Relaxed surfaces of LiCuGa6Co8Ni8O32 (P-4m2)

Miller indices refer to the conventional cell with roughly a = 5.8 Å, c = 16.1 Å. A slab's termination, or an adsorbate's site, needn't be the most stable one. Unless it was free, the lattice is the bulk crystal's, which may come from another functional.

A (001) slab (16 Co, 2 Cu, 12 Ga, 2 Li, 16 Ni and 64 O atoms, net moment 24 μB), relaxed in r2SCAN:
112
Lattice="8.1434 0 0 0 8.1434 0 0 0 30.2192" pbc="T T F"
Li 0 0 7.427
O 3.183 0.882 7.994
O 6.93 1.213 7.988
O 0.882 3.183 7.994
O 7.262 4.961 7.994
O 1.213 6.93 7.988
O 4.961 7.262 7.994
Co 5.066 1.031 8.155
O 5.233 2.91 8.238
Co 7.112 3.078 8.155
Co 1.031 5.066 8.155
O 2.91 5.233 8.238
Co 3.078 7.112 8.155
Ga 2.059 2.059 8.945
Ga 6.084 6.084 8.945
O 0.99 0.99 10.03
Ni 7.138 1.005 10.035
Ni 1.005 7.138 10.035
O 7.154 7.154 10.03
O 5.129 1.069 10.052
O 7.075 3.014 10.052
O 3.121 3.121 10.063
Ni 5.091 3.052 10.068
O 5.023 5.023 10.063
O 1.069 5.129 10.052
Ni 3.052 5.091 10.068
O 3.014 7.075 10.052
Ga 4.072 0 11.139
Ga 0 4.072 11.139
O 5.054 3.089 12.003
O 3.089 5.054 12.003
Ni 1.023 1.023 12.086
O 7.192 0.952 12.084
Ni 3.048 3.048 12.1
Ni 5.096 5.096 12.1
Ni 7.121 7.121 12.086
O 0.952 7.192 12.084
O 3 1.049 12.227
O 1.049 3 12.227
O 7.094 5.143 12.227
O 5.143 7.094 12.227
Ga 6.117 2.026 13.106
Ga 2.026 6.117 13.106
Co 3.037 1.028 14.129
O 1.168 1.168 14.119
O 2.902 2.902 14.109
Co 1.028 3.037 14.129
Co 7.115 5.107 14.129
O 5.241 5.241 14.109
O 6.976 6.976 14.119
Co 5.107 7.115 14.129
O 4.993 0.93 14.186
O 7.214 3.15 14.186
O 0.93 4.993 14.186
O 3.15 7.214 14.186
Cu 0 0 15.112
Cu 4.072 4.072 15.107
O 3.142 0.922 16.033
O 0.922 3.142 16.033
O 7.222 5.002 16.033
O 5.002 7.222 16.033
Co 5.1 1.035 16.09
O 6.974 1.17 16.11
O 5.239 2.904 16.101
Co 7.108 3.043 16.09
Co 1.035 5.1 16.09
O 2.904 5.239 16.101
O 1.17 6.974 16.11
Co 3.043 7.108 16.09
Ga 2.046 2.046 17.114
Ga 6.098 6.098 17.114
O 5.121 1.072 17.992
O 7.072 3.022 17.992
O 1.072 5.121 17.992
O 3.022 7.072 17.992
Ni 7.119 1.024 18.119
Ni 5.094 3.049 18.134
O 3.12 3.12 18.135
O 5.024 5.024 18.135
Ni 3.049 5.094 18.134
Ni 1.024 7.119 18.119
O 0.982 0.982 18.216
O 7.161 7.161 18.216
Ga 4.072 0 19.08
Ga 0 4.072 19.08
Ni 1.02 1.02 20.151
O 7.192 0.951 20.156
O 3.003 1.057 20.167
O 1.057 3.003 20.167
Ni 3.066 3.066 20.185
O 5.061 3.082 20.189
O 3.082 5.061 20.189
Ni 5.077 5.077 20.185
O 7.086 5.14 20.167
O 5.14 7.086 20.167
Ni 7.124 7.124 20.151
O 0.951 7.192 20.156
Ga 6.131 2.013 21.274
Ga 2.013 6.131 21.274
O 1.161 1.161 21.981
O 6.982 6.982 21.981
Co 3.041 0.994 22.065
Co 0.994 3.041 22.065
Co 7.149 5.103 22.065
Co 5.103 7.149 22.065
O 4.954 0.889 22.225
O 2.859 2.859 22.231
O 7.254 3.19 22.225
O 0.889 4.954 22.225
O 5.285 5.285 22.231
O 3.19 7.254 22.225
Li 4.072 4.072 22.792

A (001) slab with OH added as an adsorbate (16 Co, 2 Cu, 12 Ga, 1 H, 2 Li, 16 Ni and 65 O atoms, net moment 23 μB), relaxed in r2SCAN with the first 85 atoms held:
114
Lattice="8.1434 0 0 0 8.1434 0 0 0 30.2192" pbc="T T F"
Li 0 0 6.177
O 3.183 0.882 6.744
O 6.93 1.213 6.738
O 0.882 3.183 6.744
O 7.262 4.961 6.744
O 1.213 6.93 6.738
O 4.961 7.262 6.744
Co 5.066 1.031 6.905
Co 7.112 3.078 6.905
Co 1.031 5.066 6.905
Co 3.078 7.112 6.905
O 5.233 2.91 6.988
O 2.91 5.233 6.988
Ga 2.059 2.059 7.695
Ga 6.084 6.084 7.695
O 0.99 0.99 8.78
Ni 7.138 1.005 8.785
O 5.129 1.069 8.802
O 7.075 3.014 8.802
O 3.121 3.121 8.813
Ni 5.091 3.052 8.818
O 5.023 5.023 8.813
O 1.069 5.129 8.802
Ni 3.052 5.091 8.818
Ni 1.005 7.138 8.785
O 3.014 7.075 8.802
O 7.154 7.154 8.78
Ga 4.072 0 9.889
Ga 0 4.072 9.889
Ni 1.023 1.023 10.836
O 7.192 0.952 10.834
Ni 3.048 3.048 10.85
O 5.054 3.089 10.753
O 3.089 5.054 10.753
Ni 5.096 5.096 10.85
Ni 7.121 7.121 10.836
O 0.952 7.192 10.834
O 3 1.049 10.977
O 1.049 3 10.977
O 7.094 5.143 10.977
O 5.143 7.094 10.977
Ga 6.117 2.026 11.856
Ga 2.026 6.117 11.856
O 4.993 0.93 12.936
Co 3.037 1.028 12.879
O 1.168 1.168 12.869
O 2.902 2.902 12.859
Co 1.028 3.037 12.879
O 7.214 3.15 12.936
O 0.93 4.993 12.936
Co 7.115 5.107 12.879
O 5.241 5.241 12.859
O 6.976 6.976 12.869
Co 5.107 7.115 12.879
O 3.15 7.214 12.936
Cu 0 0 13.862
Cu 4.072 4.072 13.857
O 3.142 0.922 14.783
Co 5.1 1.035 14.84
Co 7.108 3.043 14.84
O 0.922 3.142 14.783
O 7.222 5.002 14.783
Co 1.035 5.1 14.84
Co 3.043 7.108 14.84
O 5.002 7.222 14.783
O 6.974 1.17 14.86
O 5.239 2.904 14.851
O 2.904 5.239 14.851
O 1.17 6.974 14.86
Ga 2.046 2.046 15.864
Ga 6.098 6.098 15.864
O 5.121 1.072 16.742
O 7.072 3.022 16.742
O 1.072 5.121 16.742
O 3.022 7.072 16.742
Ni 7.119 1.024 16.869
Ni 5.094 3.049 16.884
O 3.12 3.12 16.885
O 5.024 5.024 16.885
Ni 3.049 5.094 16.884
Ni 1.024 7.119 16.869
O 0.982 0.982 16.966
O 7.161 7.161 16.966
Ga 4.072 0 17.83
Ga 0 4.072 17.83
Ni 1.011 1.032 18.897
O 7.192 0.987 18.9
O 2.991 1.066 18.902
O 1.07 3.015 18.917
Ni 3.067 3.08 18.936
O 5.05 3.091 18.922
O 3.072 5.077 18.923
Ni 5.071 5.086 18.926
O 7.086 5.123 18.915
Ni 7.094 7.138 18.906
O 0.897 7.194 18.908
O 5.152 7.105 18.975
Ga 6.119 2.03 20.018
Ga 1.986 6.13 20.008
O 1.164 1.176 20.723
O 6.964 6.964 20.739
Co 3.044 1.015 20.795
Co 0.993 3.053 20.812
Co 7.128 5.097 20.806
O 5.267 5.242 20.903
Co 5.1 7.135 20.942
O 3.183 7.281 20.898
O 4.941 0.923 20.981
O 2.867 2.881 20.981
O 7.253 3.193 20.97
O 0.881 4.962 20.974
Li 4.019 4.147 21.657
O 5.208 7.067 22.704
H 5.162 7.995 22.978

A (001) slab with OH added as an adsorbate (16 Co, 2 Cu, 12 Ga, 1 H, 2 Li, 16 Ni and 65 O atoms, net moment 23 μB), relaxed in r2SCAN with the first 85 atoms held:
114
Lattice="8.1434 0 0 0 8.1434 0 0 0 30.2192" pbc="T T F"
Li 0 0 6.177
O 3.183 0.882 6.744
O 6.93 1.213 6.738
O 0.882 3.183 6.744
O 7.262 4.961 6.744
O 1.213 6.93 6.738
O 4.961 7.262 6.744
Co 5.066 1.031 6.905
Co 7.112 3.078 6.905
Co 1.031 5.066 6.905
Co 3.078 7.112 6.905
O 5.233 2.91 6.988
O 2.91 5.233 6.988
Ga 2.059 2.059 7.695
Ga 6.084 6.084 7.695
O 0.99 0.99 8.78
Ni 7.138 1.005 8.785
O 5.129 1.069 8.802
O 7.075 3.014 8.802
O 3.121 3.121 8.813
Ni 5.091 3.052 8.818
O 5.023 5.023 8.813
O 1.069 5.129 8.802
Ni 3.052 5.091 8.818
Ni 1.005 7.138 8.785
O 3.014 7.075 8.802
O 7.154 7.154 8.78
Ga 4.072 0 9.889
Ga 0 4.072 9.889
Ni 1.023 1.023 10.836
O 7.192 0.952 10.834
Ni 3.048 3.048 10.85
O 5.054 3.089 10.753
O 3.089 5.054 10.753
Ni 5.096 5.096 10.85
Ni 7.121 7.121 10.836
O 0.952 7.192 10.834
O 3 1.049 10.977
O 1.049 3 10.977
O 7.094 5.143 10.977
O 5.143 7.094 10.977
Ga 6.117 2.026 11.856
Ga 2.026 6.117 11.856
O 4.993 0.93 12.936
Co 3.037 1.028 12.879
O 1.168 1.168 12.869
O 2.902 2.902 12.859
Co 1.028 3.037 12.879
O 7.214 3.15 12.936
O 0.93 4.993 12.936
Co 7.115 5.107 12.879
O 5.241 5.241 12.859
O 6.976 6.976 12.869
Co 5.107 7.115 12.879
O 3.15 7.214 12.936
Cu 0 0 13.862
Cu 4.072 4.072 13.857
O 3.142 0.922 14.783
Co 5.1 1.035 14.84
Co 7.108 3.043 14.84
O 0.922 3.142 14.783
O 7.222 5.002 14.783
Co 1.035 5.1 14.84
Co 3.043 7.108 14.84
O 5.002 7.222 14.783
O 6.974 1.17 14.86
O 5.239 2.904 14.851
O 2.904 5.239 14.851
O 1.17 6.974 14.86
Ga 2.046 2.046 15.864
Ga 6.098 6.098 15.864
O 5.121 1.072 16.742
O 7.072 3.022 16.742
O 1.072 5.121 16.742
O 3.022 7.072 16.742
Ni 7.119 1.024 16.869
Ni 5.094 3.049 16.884
O 3.12 3.12 16.885
O 5.024 5.024 16.885
Ni 3.049 5.094 16.884
Ni 1.024 7.119 16.869
O 0.982 0.982 16.966
O 7.161 7.161 16.966
Ga 4.072 0 17.83
Ga 0 4.072 17.83
Ni 1.013 1.025 18.903
O 2.986 1.046 18.914
O 7.193 0.984 18.912
O 1.073 3.013 18.909
O 5.056 3.115 18.914
O 3.102 5.067 18.904
Ni 5.073 5.096 18.897
O 7.067 5.139 18.895
O 5.159 7.098 18.91
Ni 7.113 7.14 18.897
O 0.922 7.188 18.896
Ni 3.08 3.074 18.958
Ga 6.104 2.044 20.045
Ga 2.001 6.121 19.989
O 1.166 1.164 20.737
O 7.002 6.971 20.716
Co 3.041 0.999 20.818
Co 1.018 3.033 20.811
Co 7.145 5.093 20.784
O 5.257 5.269 20.776
O 4.943 0.886 20.945
O 2.862 2.846 20.948
O 0.887 4.949 20.948
Co 5.145 7.13 20.864
O 7.262 3.203 20.959
O 3.174 7.189 20.978
Li 3.949 5.627 22.236
O 5.196 6.897 22.715
H 5.188 7.777 23.099

A (001) slab with O2H added as an adsorbate (16 Co, 2 Cu, 12 Ga, 1 H, 2 Li, 16 Ni and 66 O atoms, net moment 23 μB), relaxed in r2SCAN with the first 85 atoms held:
115
Lattice="8.1434 0 0 0 8.1434 0 0 0 30.2192" pbc="T T F"
Li 0 0 6.177
O 3.183 0.882 6.744
O 6.93 1.213 6.738
O 0.882 3.183 6.744
O 7.262 4.961 6.744
O 1.213 6.93 6.738
O 4.961 7.262 6.744
Co 5.066 1.031 6.905
Co 7.112 3.078 6.905
Co 1.031 5.066 6.905
Co 3.078 7.112 6.905
O 5.233 2.91 6.988
O 2.91 5.233 6.988
Ga 2.059 2.059 7.695
Ga 6.084 6.084 7.695
O 0.99 0.99 8.78
Ni 7.138 1.005 8.785
O 5.129 1.069 8.802
O 7.075 3.014 8.802
O 3.121 3.121 8.813
Ni 5.091 3.052 8.818
O 5.023 5.023 8.813
O 1.069 5.129 8.802
Ni 3.052 5.091 8.818
Ni 1.005 7.138 8.785
O 3.014 7.075 8.802
O 7.154 7.154 8.78
Ga 4.072 0 9.889
Ga 0 4.072 9.889
Ni 1.023 1.023 10.836
O 7.192 0.952 10.834
Ni 3.048 3.048 10.85
O 5.054 3.089 10.753
O 3.089 5.054 10.753
Ni 5.096 5.096 10.85
Ni 7.121 7.121 10.836
O 0.952 7.192 10.834
O 3 1.049 10.977
O 1.049 3 10.977
O 7.094 5.143 10.977
O 5.143 7.094 10.977
Ga 6.117 2.026 11.856
Ga 2.026 6.117 11.856
O 4.993 0.93 12.936
Co 3.037 1.028 12.879
O 1.168 1.168 12.869
O 2.902 2.902 12.859
Co 1.028 3.037 12.879
O 7.214 3.15 12.936
O 0.93 4.993 12.936
Co 7.115 5.107 12.879
O 5.241 5.241 12.859
O 6.976 6.976 12.869
Co 5.107 7.115 12.879
O 3.15 7.214 12.936
Cu 0 0 13.862
Cu 4.072 4.072 13.857
O 3.142 0.922 14.783
Co 5.1 1.035 14.84
Co 7.108 3.043 14.84
O 0.922 3.142 14.783
O 7.222 5.002 14.783
Co 1.035 5.1 14.84
Co 3.043 7.108 14.84
O 5.002 7.222 14.783
O 6.974 1.17 14.86
O 5.239 2.904 14.851
O 2.904 5.239 14.851
O 1.17 6.974 14.86
Ga 2.046 2.046 15.864
Ga 6.098 6.098 15.864
O 5.121 1.072 16.742
O 7.072 3.022 16.742
O 1.072 5.121 16.742
O 3.022 7.072 16.742
Ni 7.119 1.024 16.869
Ni 5.094 3.049 16.884
O 3.12 3.12 16.885
O 5.024 5.024 16.885
Ni 3.049 5.094 16.884
Ni 1.024 7.119 16.869
O 0.982 0.982 16.966
O 7.161 7.161 16.966
Ga 4.072 0 17.83
Ga 0 4.072 17.83
Ni 5.087 5.101 18.841
Ni 1.016 1.036 18.909
O 7.161 0.969 18.9
O 3.03 1.074 18.923
O 1.066 2.992 18.916
Ni 3.073 3.087 18.947
O 5.065 3.158 18.924
O 3.071 5.08 18.92
O 7.122 5.134 18.929
O 5.132 7.055 18.895
Ni 7.109 7.133 18.88
O 0.939 7.232 18.906
Ga 6.117 2.024 20.048
Ga 1.991 6.152 20.029
O 1.183 1.183 20.743
O 5.229 5.209 20.656
O 6.968 6.983 20.677
Co 3.064 0.997 20.816
Co 0.993 3.067 20.821
Co 7.087 5.132 20.84
Co 5.131 7.069 20.885
O 4.958 0.87 20.966
O 2.879 2.894 20.986
O 7.249 3.196 20.973
O 0.868 4.984 20.991
O 3.179 7.248 20.975
Li 3.985 4.226 21.661
O 6.582 5.69 22.735
O 5.4 6.591 22.679
H 7.274 6.332 22.964
